Relaxed structures from a DFT study of these cases:
- N on Si's site with added H near the interface of HfO2/SiO2 on Si0.75Ge0.25(001) strained to Si
- N on Si's site near the interface of HfO2/SiO2 on Si0.75Ge0.25(001) strained to Si

They can include metastable forms and reference structures, such as a clean host or a free molecule. Learned potentials proposed many of the starting structures, and made any amorphous part.

A periodic cell (Ge22H5Hf33NO130Si99), relaxed in HSE06:
290
Lattice="10.8885 0 0 0 10.8885 0 1.0626 -0.3853 38.1647" pbc="T T T"
O 2.808 2.796 0.115
Si 4.018 3.884 0.246
O 8.28 8.166 0.161
Si 9.451 9.291 0.222
Si 1.97 7.09 0.315
Si 4.034 9.423 0.31
Si 1.571 1.769 0.353
Si 7.177 7.009 0.42
Si 7.465 1.825 0.528
Si 9.098 3.59 0.526
Si 0.212 8.164 1.527
Ge 2.797 0.089 1.579
Si 5.636 2.809 1.641
Ge 5.554 8.205 1.649
Si 8.487 0.071 1.66
Si 3.039 5.535 1.657
Ge 10.921 2.774 1.785
Ge 8.266 5.418 1.763
Si 4.253 1.418 2.973
Ge 1.518 4.243 3.012
Si 9.769 6.822 2.986
Si 1.479 9.556 2.997
Ge 6.982 9.642 2.992
Si 4.298 6.836 3.133
Si 9.73 1.319 3.2
Si 6.868 4.131 3.164
Si 5.581 0.087 4.387
Si 8.297 2.741 4.436
Ge 2.877 2.77 4.393
Si 0.156 5.534 4.448
Si 2.878 8.24 4.384
Ge 8.361 8.188 4.378
Si 0.221 -0.014 4.503
Si 5.61 5.518 4.551
Si 6.947 1.393 5.781
Si 4.223 4.133 5.806
Si 9.669 4.128 5.782
Si 1.524 6.888 5.75
Si 4.245 9.612 5.772
Si 9.7 9.551 5.802
Si 1.527 1.406 5.855
Si 6.993 6.883 5.874
Ge 8.323 0.03 7.181
Si 2.941 0.09 7.197
Ge 5.58 2.741 7.166
Si 10.98 2.757 7.187
Ge 2.859 5.52 7.151
Si 8.359 5.49 7.196
Ge 11.033 8.173 7.179
Si 5.625 8.312 7.188
Si 1.449 4.145 8.496
Si 4.261 6.92 8.481
Ge 1.522 9.612 8.543
Si 4.275 1.41 8.634
Si 9.635 1.403 8.627
Ge 6.955 4.131 8.585
Si 9.672 6.832 8.6
Si 6.97 9.631 8.66
Si 2.846 2.844 9.82
Si 5.573 5.585 9.843
Si 11.016 0.035 9.944
Si 11.041 5.47 9.93
Ge 2.918 8.217 9.945
Si 8.324 8.199 9.969
Si 5.679 0.152 10.098
Ge 8.206 2.687 10.115
Si 1.591 1.402 11.139
Si 4.131 4.309 11.138
Si 9.696 4.098 11.269
Si 1.506 6.836 11.286
Si 6.957 6.793 11.28
Si 4.37 9.55 11.285
Si 9.683 9.547 11.356
Si 6.918 1.396 11.831
H 5.01 3.424 11.931
Ge 3.096 0.189 12.524
Ge 11.069 2.648 12.527
Ge 8.22 5.311 12.669
Si 2.909 5.593 12.663
Ge 5.682 8.164 12.74
Si 11.077 8.176 12.66
Si 8.394 -0.101 12.91
N 6.113 2.217 13.256
Si 1.74 9.56 13.811
Ge 1.61 4.036 13.857
Si 4.677 1.401 14.007
Si 9.722 6.732 13.994
Si 9.888 1.267 14.088
Si 6.895 3.673 14.065
Si 4.255 6.855 14.163
Ge 7.059 9.389 14.396
Si 2.886 2.527 15.119
Si 0.742 0.174 15.235
Si 10.915 5.137 15.186
Si 8.743 2.855 15.316
Si 5.802 5.508 15.339
Si 3.319 8.739 15.334
Si 5.114 10.387 15.394
O 1.947 1.248 15.51
Si 8.229 7.605 15.574
O 9.781 4.061 15.744
O 7.151 6.377 15.669
H 0.74 5.785 16.305
O 3.126 3.273 16.539
O 8.248 2.096 16.678
O 11.341 10.354 16.688
H 5.339 -0.1 16.813
O 5.142 5.301 16.821
O 2.514 8.634 16.795
O 8.813 7.861 17.095
Si 1.32 9.358 17.645
O 6.551 3.505 18.009
Si 2.646 3.305 18.079
Si 7.925 2.663 18.154
O 1.132 3.92 18.215
Si 5.364 4.574 18.241
O 10.129 5.857 18.189
O 11.179 8.263 18.241
Si 9.797 7.432 18.322
O 9.29 3.42 18.633
O 2.69 1.811 18.67
O 3.891 4.108 18.77
Si 10.574 4.426 18.811
O 1.985 10.179 18.873
O 7.491 1.48 19.14
O 5.972 5.509 19.417
Si 2.092 0.703 19.666
O 9.059 7.708 19.768
O 0.596 1.228 20.043
O 6.69 10.047 20.133
Si 7.562 0.512 20.414
O 10.779 4.641 20.386
O 9.157 0.219 20.598
Si 6.399 5.152 20.941
O 2.964 0.567 21.012
Si 10.418 0.995 21.208
O 7.842 4.503 21.23
Si 9.222 7.949 21.366
Hf 6.014 8.768 21.453
O 5.293 4.138 21.589
O 6.388 6.627 21.636
O 7.107 1.168 21.807
O 3.265 5.739 21.827
O 10.375 8.912 21.769
Hf 9.732 4.426 21.978
O 4.168 8.207 22.031
O 10.049 2.373 22.054
O 9.337 6.536 22.211
O 7.873 8.516 22.18
O 2.869 3.128 22.328
O 1.575 7.682 22.309
Si 3.904 4.349 22.352
O 11.072 0.249 22.491
Si 3.035 7.168 22.528
O 5.437 10.23 22.738
Hf 3.15 1.019 22.928
O 11.288 4.778 23.308
Hf 0.716 9.21 23.286
O 2.614 9.939 23.436
Hf 7.592 6.604 23.468
Hf 6.594 0.822 23.69
O 4.905 1.911 23.729
O 1.599 1.802 23.877
O 3.855 4.58 24.007
O 6.482 4.988 23.985
Hf 10.452 1.522 24.105
O 8.866 4.839 24.098
O 8.421 1.963 24.168
O 3.365 7.192 24.201
O 5.895 7.584 24.188
Hf 1.857 3.811 24.336
Hf 4.458 9.173 24.284
O 11.472 7.807 24.818
Hf 10.434 6.01 24.885
O 8.733 7.412 24.931
O 10.652 10.593 24.893
Hf 5.053 5.9 25.148
O 6.226 10.133 25.061
O 3.719 0.315 25.228
Hf 7.51 3.587 25.176
O 11.016 3.041 25.417
O 1.384 5.464 25.613
O 6.584 1.658 25.688
Hf 4.545 2.17 25.864
O 2.723 2.989 26.053
O 5.594 3.99 26.091
Hf 2.165 7.297 26.172
O 3.715 8.756 26.182
O 6.701 6.257 26.49
O 3.764 6.008 26.668
O 8.617 9.748 26.678
O 9.794 5.981 26.761
Hf 6.836 -0.26 26.92
Hf 8.31 7.561 26.935
O 1.465 0.757 27.021
O 1.289 9.104 27.032
Hf 10.536 10.412 26.95
O 7.992 3.74 27.072
Hf 3.027 10.453 27.069
O 9.936 1.44 27.209
Hf 0.943 2.694 27.321
O 4.697 0.885 27.509
O 6.511 8.812 27.728
Hf 6.516 4.905 28.057
O 1.947 6.883 28.226
O 9.984 7.917 28.175
O 7.264 1.127 28.347
O 10.392 3.9 28.362
Hf 8.878 2.484 28.544
O 2.247 3.767 28.483
O 4.913 3.672 28.631
Hf 3.386 5.451 28.655
O 8.033 6.161 28.702
Hf 9.965 5.845 28.906
O 5.223 6.386 29.01
O 2.778 9.701 29.034
O 10.626 10.311 29.03
Hf 0.838 8.496 29.137
Hf 5.597 1.869 29.366
O 0.921 1.853 29.524
O 7.301 3.453 29.571
Hf 5.77 8.325 29.556
O 5.405 10.478 29.815
O 3.731 1.5 30.061
O 11.067 6.926 30.273
O 9.268 1.857 30.432
Hf 2.353 2.959 30.369
O 2.891 5.094 30.538
O 7.381 8.213 30.541
Hf 10.892 0.471 30.746
Hf 3.609 10.358 30.686
O 9.545 4.636 30.917
O 0.906 9.346 31.046
O 4.415 8.476 31.062
O 5.854 2.487 31.41
Hf 7.929 3.23 31.562
O 1.946 0.838 31.765
O 1.063 3.676 31.831
Si 10.583 4.485 32.133
Si 7.716 8.4 32.107
O 3.509 3.379 32.225
O 7.073 4.912 32.25
Hf 11.163 7.856 32.308
O 9.881 0.088 32.445
O 2.399 7.206 32.425
O 9.174 7.834 32.36
O 7.472 9.941 32.499
Hf 2.518 5.179 32.624
Si 4.829 2.591 32.678
O 7.817 1.697 32.797
O 11.243 5.803 32.777
O 6.509 7.58 32.917
O 3.214 9.834 32.865
O 4.25 1.113 33.046
Si 8.415 0.24 33.099
O 4.732 5.946 33.107
Hf 4.057 7.947 33.128
Si 2.742 0.467 33.155
O 9.77 3.582 33.243
Si 6.379 5.932 33.255
O 5.421 3.307 34.018
O 11.18 8.709 34.1
O 1.916 0.781 34.469
O 2.44 5.203 34.586
O 8.263 0.067 34.723
O 7.184 5.837 34.669
Si 9.977 3.429 34.903
O 3.42 7.607 34.983
O 11.502 2.879 35.246
O 8.788 2.497 35.434
O 9.622 4.903 35.445
O 9.257 7.457 35.415
O 3.477 2.524 35.501
Si 5.1 2.786 35.546
Si 10.75 8.133 35.535
Si 1.946 1.948 35.603
Si 8.48 6.056 35.634
Si 2.44 6.451 35.608
Si 7.798 1.24 35.731
O 6.188 1.565 35.672
O 11.823 6.982 35.888
O 5.423 3.775 36.803
O 10.798 9.201 36.789
O 1.851 1.256 37.062
O 2.837 5.888 37.084
O 7.856 5.995 37.129
O 8.097 0.792 37.244
H 5.745 9.614 37.269
H 10.645 3.631 37.365
O 3.972 7.953 38.004

A periodic cell (Ge22H5Hf33NO130Si99, charge -1, net moment 1 μB), relaxed in HSE06:
290
Lattice="10.8885 0 0 0 10.8885 0 1.0626 -0.3853 38.1647" pbc="T T T"
O 2.842 2.753 0.072
O 8.316 8.121 0.127
Si 4.042 3.851 0.234
Si 9.474 9.26 0.215
Si 1.6 1.736 0.341
Si 1.999 7.061 0.304
Si 4.069 9.382 0.288
Si 7.205 6.976 0.417
Si 7.497 1.792 0.505
Si 9.133 3.554 0.503
Si 0.245 8.133 1.506
Ge 2.832 0.048 1.555
Si 8.511 0.038 1.641
Si 5.671 2.767 1.608
Si 3.066 5.5 1.638
Ge 5.586 8.174 1.64
Ge 8.301 5.379 1.745
Ge 0.067 2.744 1.771
Si 4.301 1.374 2.942
Ge 1.557 4.207 3
Si 9.813 6.781 2.962
Si 1.518 9.513 2.975
Ge 7.02 9.606 2.977
Si 6.905 4.074 3.134
Si 4.332 6.792 3.114
Si 9.765 1.277 3.176
Ge 8.407 8.149 4.347
Si 5.62 0.044 4.372
Ge 2.937 2.733 4.356
Si 8.339 2.698 4.418
Si 0.2 5.502 4.434
Si 2.909 8.19 4.366
Si 5.643 5.453 4.511
Si 0.259 10.832 4.471
Si 4.285 9.553 5.745
Si 1.592 1.361 5.79
Si 6.988 1.352 5.764
Si 4.253 4.1 5.798
Si 9.724 4.085 5.758
Si 1.565 6.847 5.755
Si 7.04 6.81 5.804
Si 9.748 9.505 5.776
Si 0.203 2.726 7.123
Ge 5.616 2.706 7.144
Si 5.656 8.189 7.114
Si 2.969 0.039 7.151
Ge 8.375 -0.018 7.152
Ge 2.894 5.483 7.174
Si 8.409 5.461 7.155
Ge 11.073 8.138 7.18
Si 9.775 1.363 8.521
Si 1.508 4.088 8.53
Ge 6.998 4.125 8.529
Si 4.32 6.855 8.515
Si 7.01 9.483 8.536
Ge 1.577 9.57 8.541
Si 4.283 1.362 8.576
Si 9.717 6.781 8.598
Si 5.706 -0.007 9.874
Si 11.08 0.012 9.938
Ge 8.358 2.674 9.914
Si 2.951 2.827 9.864
Si 5.589 5.474 9.89
Si 11.073 5.428 9.958
Si 8.353 8.146 9.956
Ge 2.97 8.19 9.965
Si 1.638 1.401 11.153
Si 6.986 1.309 11.3
Si 4.382 4.054 11.275
Si 9.675 4.069 11.288
Si 1.566 6.792 11.313
Si 6.967 6.755 11.278
Si 9.697 9.54 11.337
Si 4.409 9.578 11.29
Ge 11.076 2.638 12.532
Ge 3.171 0.249 12.578
Si 3.029 5.49 12.613
Ge 8.18 5.284 12.729
Ge 5.695 8.156 12.726
Si 11.104 8.174 12.668
Si 8.315 -0.015 12.759
H 5.504 2.855 12.832
N 5.747 2.611 13.812
Ge 1.603 4.066 13.843
Si 1.724 9.643 13.822
Si 9.769 1.298 14.041
Si 9.693 6.762 14.02
Si 4.234 6.877 14.151
Si 4.509 1.462 14.319
Ge 7.05 9.493 14.312
Si 6.833 3.88 14.38
Si 2.669 2.527 15.25
Si 10.918 5.172 15.188
Si 0.585 0.183 15.25
Si 3.279 8.76 15.325
Si 8.732 2.908 15.372
Si 5.809 5.729 15.474
Si 5.109 10.367 15.46
Si 8.249 7.785 15.585
O 1.601 1.38 15.713
O 9.834 4.062 15.795
O 7.066 6.7 15.864
H 0.761 5.807 16.306
O 2.995 3.376 16.602
O 8.283 2.121 16.748
O 11.217 10.254 16.663
O 2.481 8.639 16.801
O 5.08 5.478 16.926
H 5.41 10.608 16.904
O 8.888 8.049 17.095
Si 1.286 9.367 17.635
O 6.493 3.566 17.975
Si 2.583 3.398 18.149
Si 7.872 2.731 18.177
O 10.05 5.929 18.181
O 1.069 3.996 18.314
Si 5.319 4.647 18.272
Si 9.787 7.516 18.334
O 11.21 8.28 18.354
O 2.663 1.907 18.747
O 9.208 3.512 18.708
O 3.852 4.185 18.823
Si 10.498 4.518 18.837
O 1.963 10.261 18.814
O 7.414 1.573 19.19
O 5.97 5.529 19.469
Si 2.053 0.746 19.66
O 9.017 7.76 19.783
O 11.439 1.249 20.048
O 6.645 10.098 20.148
Si 7.513 0.567 20.427
O 10.704 4.767 20.413
O 9.106 0.265 20.607
O 2.908 0.574 21.023
Si 6.363 5.174 20.99
Si 10.378 1.026 21.213
O 7.797 4.529 21.313
Si 9.183 7.982 21.377
Hf 5.98 8.799 21.45
O 5.254 4.154 21.621
O 6.342 6.654 21.677
O 7.067 1.205 21.833
O 3.228 5.764 21.841
O 10.331 8.945 21.794
Hf 9.697 4.46 22.001
O 10.026 2.408 22.064
O 4.138 8.233 22.062
O 9.299 6.576 22.239
O 7.828 8.549 22.191
O 2.825 3.151 22.343
O 1.542 7.71 22.32
Si 3.861 4.371 22.366
O 11.029 0.276 22.498
Si 2.999 7.192 22.542
O 5.402 10.252 22.747
Hf 3.115 1.035 22.925
O 11.26 4.806 23.33
Hf 0.681 9.238 23.297
Hf 7.558 6.629 23.484
O 2.579 9.963 23.452
Hf 6.56 0.84 23.704
O 4.869 1.928 23.743
O 1.57 1.815 23.89
O 3.817 4.601 24.021
O 6.452 5.006 23.998
Hf 10.421 1.541 24.11
O 8.837 4.868 24.125
O 8.392 1.984 24.181
O 3.329 7.21 24.215
O 5.862 7.601 24.222
Hf 1.824 3.825 24.348
Hf 4.428 9.189 24.291
O 11.445 7.829 24.83
Hf 10.406 6.036 24.897
O 8.704 7.438 24.95
O 10.62 10.61 24.899
O 6.204 10.144 25.067
O 3.7 0.322 25.244
Hf 7.483 3.607 25.183
Hf 5.025 5.914 25.159
O 10.989 3.055 25.428
O 1.355 5.481 25.631
O 6.556 1.671 25.7
Hf 4.518 2.181 25.872
O 2.696 3.001 26.063
O 5.567 4.001 26.101
Hf 2.14 7.312 26.177
O 3.692 8.767 26.195
O 6.679 6.262 26.501
O 3.737 6.02 26.676
O 8.592 9.763 26.691
O 9.767 5.994 26.773
Hf 6.807 -0.251 26.926
Hf 8.282 7.574 26.948
O 1.443 0.764 27.023
O 1.265 9.114 27.041
Hf 10.512 10.421 26.954
O 7.97 3.748 27.079
Hf 3.006 10.462 27.079
O 9.916 1.448 27.214
Hf 0.922 2.701 27.327
O 4.679 0.891 27.517
O 6.488 8.815 27.729
Hf 6.494 4.91 28.065
O 1.93 6.897 28.235
O 9.957 7.927 28.188
O 7.248 1.133 28.351
O 10.372 3.908 28.364
Hf 8.859 2.492 28.547
O 2.225 3.778 28.485
O 4.892 3.673 28.637
Hf 3.362 5.461 28.658
O 8.007 6.166 28.713
Hf 9.94 5.85 28.913
O 5.201 6.388 29.013
O 2.756 9.71 29.044
O 10.607 10.32 29.033
Hf 0.815 8.501 29.143
Hf 5.582 1.875 29.368
O 0.909 1.859 29.52
O 7.284 3.458 29.575
Hf 5.753 8.324 29.557
O 5.394 10.476 29.814
O 3.717 1.499 30.059
O 11.052 6.924 30.273
O 9.257 1.864 30.432
Hf 2.343 2.961 30.366
O 2.882 5.093 30.54
O 7.365 8.202 30.537
Hf 10.88 0.474 30.747
Hf 3.6 10.359 30.69
O 9.53 4.639 30.913
O 0.882 9.345 31.049
O 4.4 8.473 31.058
O 5.839 2.486 31.405
Hf 7.916 3.23 31.566
O 1.933 0.831 31.76
O 1.049 3.672 31.823
Si 10.569 4.48 32.129
Si 7.702 8.393 32.102
O 3.495 3.372 32.224
O 7.06 4.913 32.242
Hf 11.15 7.851 32.311
O 9.865 0.086 32.436
O 2.386 7.199 32.42
O 9.161 7.83 32.355
O 7.456 9.937 32.478
Hf 2.504 5.173 32.624
Si 4.816 2.584 32.675
O 7.798 1.688 32.785
O 11.23 5.795 32.775
O 6.496 7.577 32.917
O 3.199 9.825 32.859
O 4.239 1.1 33.025
Si 8.398 0.233 33.087
O 4.722 5.94 33.103
Hf 4.044 7.938 33.13
Si 2.729 0.459 33.151
O 9.757 3.569 33.23
Si 6.369 5.927 33.255
O 5.419 3.293 34.008
O 11.172 8.703 34.095
O 1.906 0.768 34.463
O 2.436 5.188 34.578
O 8.25 0.049 34.705
O 7.179 5.829 34.663
Si 9.972 3.412 34.896
O 3.407 7.595 34.975
O 11.5 2.864 35.223
O 8.782 2.477 35.411
O 9.618 4.889 35.426
O 9.253 7.442 35.396
O 3.475 2.512 35.474
Si 5.1 2.771 35.541
Si 10.745 8.12 35.532
Si 1.945 1.936 35.599
Si 8.477 6.042 35.63
Si 2.433 6.434 35.607
Si 7.795 1.218 35.723
O 6.185 1.544 35.657
O 11.813 6.959 35.867
O 5.434 3.764 36.784
O 10.807 9.186 36.777
O 1.861 1.238 37.049
O 2.836 5.863 37.069
O 7.861 5.972 37.121
O 8.114 0.759 37.22
H 5.782 9.566 37.242
H 10.674 3.593 37.339
O 4.016 7.905 37.969

A periodic cell (Ge22H5Hf33NO130Si99, charge -2), relaxed in HSE06:
290
Lattice="10.8885 0 0 0 10.8885 0 1.0626 -0.3853 38.1647" pbc="T T T"
O 2.843 2.759 0.06
O 8.312 8.133 0.111
Si 4.042 3.858 0.233
Si 9.472 9.27 0.212
Si 1.6 1.744 0.344
Si 1.997 7.071 0.306
Si 4.063 9.393 0.292
Si 7.203 6.989 0.416
Si 7.491 1.806 0.509
Si 9.129 3.568 0.505
Si 0.24 8.144 1.507
Ge 2.828 0.059 1.563
Si 8.505 0.051 1.637
Si 5.668 2.78 1.619
Si 3.067 5.508 1.634
Ge 5.583 8.187 1.64
Ge 8.299 5.395 1.748
Ge 0.066 2.758 1.769
Si 4.295 1.387 2.954
Ge 1.559 4.218 3
Si 9.809 6.798 2.971
Si 1.511 9.524 2.981
Ge 7.015 9.622 2.979
Si 6.904 4.095 3.143
Si 4.331 6.8 3.111
Si 9.756 1.293 3.172
Si 5.614 0.055 4.382
Ge 2.931 2.746 4.369
Si 8.339 2.717 4.425
Si 0.206 5.516 4.436
Si 2.905 8.193 4.364
Ge 8.403 8.172 4.354
Si 0.242 -0.043 4.47
Si 5.645 5.477 4.524
Si 4.274 9.55 5.747
Si 1.57 1.371 5.793
Si 6.981 1.373 5.766
Si 4.254 4.117 5.801
Si 9.733 4.106 5.765
Si 7.039 6.844 5.82
Si 1.563 6.861 5.767
Si 9.739 9.526 5.792
Si 2.928 0.017 7.133
Si 0.199 2.742 7.146
Si 8.43 5.503 7.149
Si 5.653 8.218 7.147
Ge 8.366 0.015 7.164
Ge 5.614 2.726 7.15
Ge 2.902 5.497 7.182
Ge 11.067 8.154 7.191
Si 4.252 1.337 8.521
Si 9.767 1.382 8.548
Si 1.51 4.114 8.545
Ge 7.034 4.153 8.502
Si 4.313 6.873 8.54
Si 9.722 6.813 8.628
Si 7.006 9.53 8.568
Ge 1.557 9.57 8.58
Si 2.903 2.744 9.828
Si 5.634 0.011 9.883
Ge 8.373 2.728 9.928
Si 5.661 5.519 9.874
Si 11.044 0.015 9.967
Si 11.088 5.452 9.982
Ge 2.962 8.191 10.003
Si 8.35 8.194 9.978
Si 4.456 3.95 11.125
Si 1.605 1.372 11.196
Si 6.758 1.551 11.241
Si 9.682 4.131 11.322
Si 6.995 6.806 11.318
Si 4.362 9.604 11.337
Si 1.604 6.761 11.371
Si 9.61 9.624 11.4
N 5.625 2.795 11.708
Ge 11.063 2.66 12.546
Si 3.126 5.37 12.642
Ge 3.091 0.216 12.663
H 5.909 3.091 12.672
Si 11.085 8.206 12.704
Si 8.136 0.169 12.792
Ge 8.288 5.43 12.791
Ge 5.683 8.187 12.752
Ge 1.663 3.997 13.877
Si 1.679 9.615 13.852
Si 9.719 1.361 14.062
Si 9.758 6.83 14.084
Si 4.529 1.379 14.249
Si 4.281 6.809 14.16
Si 6.964 4.036 14.273
Ge 6.987 9.568 14.361
Si 2.692 2.365 15.246
Si 11.026 5.211 15.207
Si 0.522 0.173 15.266
Si 3.23 8.652 15.312
Si 8.778 3.08 15.353
Si 5.961 5.766 15.465
Si 4.955 10.315 15.481
Si 8.268 7.886 15.61
O 1.449 1.417 15.779
O 9.996 4.088 15.878
O 7.006 6.926 15.971
H 0.901 5.866 16.296
O 3.037 3.272 16.58
O 8.268 2.249 16.696
O 11.177 10.21 16.676
O 2.424 8.548 16.799
O 5.18 5.412 16.882
H 5.26 10.504 16.935
O 8.933 8.121 17.127
Si 1.276 9.338 17.625
Si 2.6 3.389 18.105
O 6.486 3.522 18.145
Si 7.899 2.734 18.167
O 10.059 5.945 18.176
O 1.089 4.001 18.284
Si 5.329 4.644 18.261
Si 9.802 7.534 18.347
O 11.222 8.292 18.439
O 9.227 3.515 18.732
O 2.679 1.934 18.793
O 3.84 4.222 18.784
Si 10.52 4.522 18.795
O 1.998 10.264 18.767
O 7.54 1.486 19.122
O 5.938 5.571 19.466
Si 2.057 0.733 19.627
O 9.019 7.743 19.807
O 11.429 1.204 20.018
O 6.665 10.075 20.141
Si 7.535 0.545 20.402
O 10.73 4.771 20.387
O 9.108 0.214 20.687
O 2.893 0.546 21.009
Si 6.359 5.168 20.962
Si 10.398 1.002 21.206
O 7.801 4.538 21.299
Si 9.187 7.968 21.391
Hf 5.991 8.768 21.418
O 5.26 4.14 21.607
O 6.336 6.633 21.689
O 7.037 1.221 21.782
O 3.231 5.753 21.84
O 10.32 8.939 21.838
Hf 9.713 4.452 21.952
O 10.048 2.394 22.051
O 4.151 8.22 22.083
O 7.822 8.52 22.199
O 2.821 3.143 22.326
Si 3.865 4.356 22.347
O 9.318 6.56 22.256
O 1.551 7.706 22.319
O 11.087 0.276 22.491
Si 3.006 7.179 22.541
O 5.435 10.22 22.725
Hf 3.099 1.025 22.892
O 11.258 4.789 23.317
Hf 0.697 9.234 23.3
Hf 7.557 6.597 23.472
O 2.601 9.955 23.454
Hf 6.563 0.833 23.655
O 4.86 1.899 23.716
O 1.582 1.815 23.897
O 3.826 4.576 24.009
O 6.45 4.976 24.001
Hf 10.431 1.54 24.089
O 8.837 4.849 24.127
O 8.398 1.965 24.158
O 3.33 7.187 24.216
O 5.867 7.572 24.235
Hf 1.829 3.821 24.335
Hf 4.448 9.169 24.272
O 11.448 7.824 24.83
Hf 10.406 6.027 24.874
O 8.702 7.423 24.94
O 10.628 10.611 24.892
O 6.211 10.138 25.046
Hf 7.491 3.588 25.173
Hf 5.025 5.893 25.155
O 3.705 0.312 25.255
O 10.989 3.046 25.422
O 1.354 5.474 25.616
O 6.555 1.662 25.671
Hf 4.516 2.166 25.846
O 2.7 2.999 26.059
O 5.572 3.987 26.112
Hf 2.143 7.303 26.168
O 3.696 8.756 26.183
O 6.68 6.255 26.502
O 3.736 6.005 26.674
O 8.601 9.754 26.677
O 9.772 5.989 26.76
Hf 6.82 -0.251 26.897
Hf 8.287 7.562 26.931
Hf 10.521 10.416 26.942
O 1.45 0.757 27.024
O 1.272 9.109 27.036
O 7.973 3.738 27.074
Hf 3.016 10.454 27.069
O 9.921 1.44 27.211
Hf 0.928 2.696 27.313
O 4.684 0.9 27.513
O 6.486 8.825 27.718
Hf 6.498 4.902 28.058
O 1.93 6.889 28.228
O 9.963 7.921 28.177
O 7.25 1.129 28.334
O 10.376 3.901 28.356
Hf 8.863 2.486 28.538
O 2.225 3.776 28.481
O 4.891 3.683 28.654
Hf 3.369 5.456 28.655
O 8.015 6.155 28.707
Hf 9.948 5.846 28.896
O 5.204 6.394 29.008
O 2.766 9.699 29.04
O 10.611 10.314 29.027
Hf 0.82 8.496 29.134
Hf 5.582 1.869 29.355
O 0.91 1.855 29.521
Hf 5.754 8.329 29.545
O 7.286 3.448 29.569
O 5.396 10.483 29.816
O 3.716 1.497 30.054
O 11.053 6.92 30.266
O 9.257 1.855 30.425
Hf 2.345 2.96 30.359
O 2.877 5.094 30.537
O 7.367 8.208 30.526
Hf 10.881 0.47 30.739
Hf 3.6 10.359 30.686
O 9.533 4.629 30.909
O 0.886 9.341 31.042
O 4.406 8.475 31.055
O 5.841 2.481 31.4
Hf 7.917 3.224 31.557
O 1.935 0.825 31.757
O 1.052 3.666 31.822
Si 10.571 4.475 32.125
Si 7.705 8.392 32.092
O 3.499 3.372 32.217
O 7.063 4.909 32.236
O 9.163 7.826 32.342
Hf 11.153 7.847 32.303
O 9.869 0.083 32.433
O 2.389 7.197 32.414
O 7.461 9.934 32.478
Hf 2.504 5.17 32.62
Si 4.819 2.582 32.669
O 7.802 1.685 32.78
O 11.232 5.792 32.768
O 6.5 7.574 32.906
O 3.202 9.823 32.858
O 4.239 1.099 33.022
Si 8.403 0.231 33.086
Si 2.731 0.457 33.149
O 4.726 5.938 33.097
Hf 4.047 7.936 33.122
O 9.759 3.567 33.229
Si 6.374 5.925 33.249
O 5.42 3.293 34.002
O 11.17 8.704 34.085
O 1.908 0.768 34.46
O 2.439 5.193 34.574
O 8.253 0.052 34.704
O 7.182 5.829 34.656
Si 9.974 3.414 34.895
O 3.41 7.598 34.967
O 11.501 2.865 35.218
O 8.78 2.481 35.405
O 9.62 4.893 35.42
O 9.254 7.445 35.386
O 3.475 2.515 35.465
Si 5.1 2.773 35.537
Si 10.745 8.125 35.526
O 6.183 1.544 35.646
Si 1.947 1.937 35.598
Si 8.479 6.046 35.628
Si 2.435 6.439 35.605
Si 7.794 1.222 35.721
O 11.814 6.964 35.854
O 5.437 3.765 36.777
O 10.808 9.192 36.768
O 1.863 1.24 37.046
O 2.836 5.873 37.067
O 7.861 5.98 37.117
O 8.107 0.773 37.22
H 5.77 9.58 37.243
H 10.661 3.603 37.334
O 4.01 7.917 37.966
